Relaxed structures: P4132 Ta3Al2C(100) on Pm-3m YbHg(100)

1 cell of Ta3Al2C(100) on 4 of YbHg(100), with [001] along [010]; the film is strained by +3.3% and +3.3% in the plane and −2.1% along its normal. The learned potential PET-MAD placed the film on the substrate, for up to three pairs of terminations. DFT then relaxed up to 6 Å on each side of the interface, with the rest of the substrate held and the rest of the film rigid, and the same atoms of each slab alone.

The interface (14 Al, 7 C, 16 Hg, 21 Ta and 16 Yb atoms), relaxed in r2SCAN+rVV10:
74
Lattice="7.2743 0 0 0 7.2743 0 0 0 40.32" pbc="T T F"
Yb 0.001 3.635 7.235
Yb 3.638 3.635 7.235
Yb 0.001 7.272 7.235
Yb 3.638 7.272 7.235
Hg 1.821 1.82 9.057
Hg 5.458 1.82 9.057
Hg 1.821 5.457 9.057
Hg 5.458 5.457 9.057
Yb 0.002 3.636 11.03
Yb 3.639 3.636 11.03
Yb 0.002 7.273 11.03
Yb 3.639 7.273 11.03
Hg 1.819 1.819 12.958
Hg 5.456 1.819 12.958
Hg 1.819 5.456 12.958
Hg 5.456 5.456 12.958
Yb 0 0 14.777
Yb 3.637 0 14.777
Yb 0 3.637 14.777
Yb 3.637 3.637 14.777
Hg 1.956 1.846 16.588
Hg 5.306 1.926 16.626
Hg 5.315 5.317 16.712
Hg 1.951 5.444 16.718
Yb 7.187 0.081 18.168
Yb 0.045 3.533 18.354
Yb 3.778 0.062 18.615
Yb 3.56 3.514 18.937
Hg 5.694 5.369 19.978
Hg 1.62 5.843 19.981
Hg 1.524 1.503 20.262
Hg 5.725 1.679 20.62
Ta 0.822 4.004 21.816
Al 3.525 5.574 21.877
C 2.069 2.43 22.28
Ta 6.291 6.489 22.439
Al 5.33 3.66 22.547
Ta 3.664 1.147 22.783
Ta 0.217 1.677 23.383
Al 1.605 6.349 23.538
C 5.589 0.568 23.901
Ta 2.625 3.598 24.01
Al 7.107 4.53 24.344
Ta 4.404 5.997 24.502
Ta 5.052 2.297 25.097
Al 2.398 0.886 25.297
C 3.903 4.166 25.688
Ta 6.876 7.181 25.662
Al 0.611 2.683 26.032
Ta 2.046 5.379 26.247
Ta 5.681 4.715 26.863
Al 4.244 0.123 27.037
Ta 3.24 2.913 27.405
C 0.21 5.939 27.406
Al 6.046 1.914 27.769
Ta 1.436 0.481 27.966
Ta 0.774 4.109 28.53
Al 3.47 5.564 28.761
C 1.988 2.241 29.129
Ta 6.253 6.562 29.139
Al 5.271 3.773 29.495
Ta 3.869 1.095 29.726
Ta 0.127 1.767 30.261
Al 1.634 6.337 30.467
Ta 2.578 3.545 30.748
C 5.561 0.557 30.952
Al 7.077 4.59 31.274
Ta 4.45 5.91 31.414
Ta 5.028 2.563 31.981
Al 2.506 0.71 32.34
Ta 6.991 7.231 32.297
C 3.752 4.141 32.52
Al 0.598 2.663 32.886
Ta 2.086 5.179 32.955

The strained slab of P4132 Ta3Al2C(100) alone (14 Al, 7 C and 21 Ta atoms), relaxed in r2SCAN+rVV10:
42
Lattice="7.2743 0 0 0 7.2743 0 0 0 25.6" pbc="T T F"
Ta 0.995 4.122 7.224
Al 3.556 5.576 7.261
C 2.038 2.466 7.648
Al 5.46 3.681 7.877
Ta 6.235 6.473 7.943
Ta 3.577 1.15 8.227
Ta 0.25 1.711 8.739
Al 1.618 6.393 8.91
C 5.579 0.623 9.253
Ta 2.637 3.624 9.419
Al 7.153 4.563 9.739
Ta 4.397 6.03 9.943
Ta 5.063 2.305 10.474
Al 2.404 0.911 10.701
Ta 6.889 7.198 11.031
C 3.937 4.193 11.081
Al 0.614 2.711 11.421
Ta 2.044 5.406 11.642
Ta 5.707 4.749 12.265
Al 4.26 0.157 12.433
Ta 3.255 2.947 12.801
C 0.225 5.973 12.802
Al 6.061 1.948 13.166
Ta 1.452 0.515 13.362
Ta 0.79 4.143 13.927
Al 3.485 5.598 14.158
C 2.004 2.275 14.525
Ta 6.269 6.596 14.535
Al 5.287 3.808 14.891
Ta 3.885 1.129 15.122
Ta 0.143 1.802 15.657
Al 1.65 6.372 15.863
Ta 2.594 3.579 16.144
C 5.577 0.592 16.348
Al 7.093 4.625 16.67
Ta 4.466 5.944 16.81
Ta 5.043 2.597 17.378
Al 2.521 0.745 17.737
Ta 7.006 7.266 17.693
C 3.767 4.176 17.916
Al 0.613 2.697 18.282
Ta 2.102 5.213 18.351

The interface (14 Al, 7 C, 16 Hg, 21 Ta and 16 Yb atoms), relaxed in r2SCAN+rVV10:
74
Lattice="7.2743 0 0 0 7.2743 0 0 0 40.32" pbc="T T F"
Yb 0.001 3.635 7.253
Yb 3.638 3.635 7.253
Yb 0.001 7.272 7.253
Yb 3.638 7.272 7.253
Hg 1.821 1.82 9.075
Hg 5.458 1.82 9.075
Hg 1.821 5.457 9.075
Hg 5.458 5.457 9.075
Yb 0.002 3.636 11.048
Yb 3.639 3.636 11.048
Yb 0.002 7.273 11.048
Yb 3.639 7.273 11.048
Hg 1.819 1.819 12.976
Hg 5.456 1.819 12.976
Hg 1.819 5.456 12.976
Hg 5.456 5.456 12.976
Yb 0 0 14.794
Yb 3.637 0 14.794
Yb 0 3.637 14.794
Yb 3.637 3.637 14.794
Hg 1.781 1.837 16.584
Hg 1.817 5.444 16.551
Hg 5.484 1.933 16.725
Hg 5.446 5.38 16.669
Yb 0.064 0.019 18.39
Yb 3.673 7.224 18.371
Yb 3.41 3.57 18.534
Yb 0.058 3.84 18.615
Hg 5.525 1.848 19.886
Hg 5.17 5.129 20.249
Hg 1.916 6.036 20.541
Hg 1.491 1.997 20.63
Al 3.806 0.692 21.592
Ta 6.485 7.031 21.817
Ta 5.91 3.086 22.402
Al 1.167 4.541 22.523
C 7.086 1.37 22.972
Ta 4.067 5.509 23.002
Al 3.123 2.759 23.233
Ta 1.594 0.136 23.427
Ta 5.187 0.767 24.122
Al 6.658 5.384 24.2
C 3.418 6.796 24.609
Ta 0.395 2.573 24.655
Al 4.9 3.564 24.992
Ta 2.219 4.979 25.156
Ta 2.84 1.336 25.786
Al 0.205 7.185 25.976
C 1.676 3.18 26.36
Ta 4.677 6.179 26.35
Al 5.69 1.729 26.729
Ta 7.108 4.395 26.91
Ta 3.48 3.729 27.515
Al 2.053 6.406 27.708
Ta 1.048 1.921 28.076
C 5.292 4.947 28.077
Al 3.849 0.915 28.425
Ta 6.502 6.771 28.624
Ta 5.83 3.124 29.268
Al 1.244 4.588 29.418
C 7.062 1.291 29.789
Ta 4.039 5.559 29.769
Al 3.079 2.787 30.172
Ta 1.605 0.07 30.292
Ta 5.257 0.77 30.977
Al 6.695 5.285 31.184
Ta 0.522 2.543 31.388
C 3.424 6.827 31.387
Al 4.704 3.477 32.102
Ta 2.203 5.146 32.123
C 2.418 3.104 32.389
Ta 2.724 1.085 32.664
Al 0.137 0.038 32.837
Ta 4.703 6.207 32.923

The strained slab of P4132 Ta3Al2C(100) alone (14 Al, 7 C and 21 Ta atoms), relaxed in r2SCAN+rVV10:
42
Lattice="7.2743 0 0 0 7.2743 0 0 0 25.6" pbc="T T F"
Al 3.915 0.757 7.138
Ta 6.311 6.86 7.448
Ta 5.845 3.058 7.931
Al 1.077 4.776 7.968
C 7.076 1.384 8.295
Al 3.035 2.812 8.649
Ta 4.064 5.572 8.589
Ta 1.512 0.161 8.968
Ta 5.302 0.777 9.69
Al 6.624 5.385 9.771
Ta 0.385 2.602 10.092
C 3.425 6.896 10.095
Al 4.848 3.571 10.494
Ta 2.163 5.053 10.655
Ta 2.823 1.378 11.289
Al 0.198 7.223 11.489
C 1.652 3.21 11.835
Ta 4.653 6.21 11.858
Al 5.687 1.77 12.257
Ta 7.099 4.417 12.423
Ta 3.465 3.76 13.023
Al 2.037 6.437 13.216
Ta 1.033 1.952 13.585
C 5.277 4.978 13.585
Al 3.834 0.946 13.933
Ta 6.487 6.802 14.132
Ta 5.815 3.155 14.776
Al 1.228 4.619 14.926
C 7.047 1.322 15.297
Ta 4.024 5.59 15.278
Al 3.064 2.818 15.681
Ta 1.59 0.101 15.8
Ta 5.242 0.801 16.485
Al 6.68 5.316 16.693
Ta 0.506 2.574 16.896
C 3.409 6.859 16.895
Al 4.689 3.508 17.61
Ta 2.188 5.177 17.632
C 2.403 3.135 17.897
Ta 2.709 1.115 18.173
Al 0.122 0.069 18.345
Ta 4.688 6.238 18.432

The interface (14 Al, 7 C, 16 Hg, 21 Ta and 16 Yb atoms), relaxed in r2SCAN+rVV10:
74
Lattice="7.2743 0 0 0 7.2743 0 0 0 40.32" pbc="T T F"
Hg 1.822 1.815 6.797
Hg 5.459 1.815 6.797
Hg 1.822 5.452 6.797
Hg 5.459 5.452 6.797
Yb 0.001 3.635 8.682
Yb 3.639 3.635 8.682
Yb 0.001 7.272 8.682
Yb 3.639 7.272 8.682
Hg 1.821 1.822 10.575
Hg 5.458 1.822 10.575
Hg 1.821 5.459 10.575
Hg 5.458 5.459 10.575
Yb 0 0 12.492
Yb 3.637 0 12.492
Yb 0 3.637 12.492
Yb 3.637 3.637 12.492
Hg 1.819 1.819 14.311
Hg 5.456 1.819 14.311
Hg 1.819 5.456 14.311
Hg 5.456 5.456 14.311
Yb 3.623 3.636 16.096
Yb 7.26 3.637 16.134
Yb 3.644 0.053 16.181
Yb 0.039 7.205 16.215
Hg 1.72 1.889 17.822
Hg 5.365 5.41 17.801
Hg 5.605 1.729 18.087
Hg 2.13 6.212 18.765
Yb 3.464 3.521 19.588
Yb 7.24 4.286 19.92
Yb 4.822 6.859 20.39
Yb 0.616 1.027 20.545
C 6.612 2.814 21.755
Ta 2.288 5.785 21.82
Al 3.308 1.405 22.1
Ta 4.823 3.932 22.239
Ta 1.173 3.343 22.758
Al 6.883 6.058 22.779
C 3.016 4.543 23.349
Ta 5.999 1.585 23.45
Al 1.476 0.526 23.727
Ta 4.212 6.409 23.867
Ta 3.554 2.808 24.558
Al 6.227 4.231 24.704
C 4.719 0.946 25.076
Ta 1.728 5.197 25.053
Al 0.737 2.402 25.428
Ta 6.587 7.006 25.625
Ta 2.941 0.373 26.247
Al 4.373 4.996 26.431
Ta 5.391 2.187 26.802
C 1.109 6.448 26.804
Al 2.575 3.197 27.169
Ta 7.183 4.624 27.363
Ta 0.567 0.993 27.965
Al 5.176 6.836 28.132
C 6.629 2.813 28.531
Ta 2.365 5.823 28.506
Al 3.37 1.358 28.901
Ta 4.792 4.005 29.097
Ta 1.168 3.352 29.704
Al 6.983 6.008 29.888
Ta 6.019 1.54 30.251
C 3.006 4.579 30.251
Al 1.5 0.523 30.624
Ta 4.218 6.415 30.736
Ta 3.61 2.741 31.43
Al 6.23 4.201 31.722
Ta 1.696 5.243 31.784
C 4.796 0.986 32.032
Al 0.965 2.303 32.434
Ta 6.441 7.013 32.439
Ta 3.022 0.252 32.939
Al 4.149 5.028 33.218

The strained slab of P4132 Ta3Al2C(100) alone (14 Al, 7 C and 21 Ta atoms), relaxed in r2SCAN+rVV10:
42
Lattice="7.2743 0 0 0 7.2743 0 0 0 25.6" pbc="T T F"
Ta 2.367 5.875 7.162
Al 3.451 1.322 7.287
Ta 4.565 3.888 7.442
C 6.548 3.549 7.673
Ta 1.289 3.343 7.989
Al 6.953 5.777 7.956
C 2.966 4.573 8.642
Ta 5.966 1.646 8.702
Al 1.415 0.52 8.86
Ta 4.24 6.355 9.075
Ta 3.541 2.813 9.816
Al 6.206 4.193 9.891
C 4.71 0.927 10.259
Ta 1.7 5.218 10.297
Al 0.752 2.385 10.638
Ta 6.576 6.964 10.818
Ta 2.965 0.378 11.456
Al 4.369 4.991 11.652
Ta 5.412 2.192 11.995
C 1.102 6.485 12.016
Al 2.57 3.197 12.385
Ta 7.178 4.624 12.578
Ta 0.562 0.994 13.18
Al 5.171 6.836 13.348
C 6.624 2.813 13.747
Ta 2.36 5.823 13.722
Al 3.365 1.359 14.116
Ta 4.787 4.006 14.313
Ta 1.163 3.352 14.92
Al 6.978 6.009 15.103
Ta 6.015 1.54 15.466
C 3.001 4.58 15.466
Al 1.495 0.524 15.839
Ta 4.213 6.416 15.951
Ta 3.605 2.741 16.646
Al 6.225 4.201 16.937
Ta 1.691 5.243 17
C 4.791 0.986 17.247
Al 0.96 2.304 17.649
Ta 6.436 7.013 17.655
Ta 3.017 0.253 18.154
Al 4.144 5.028 18.433
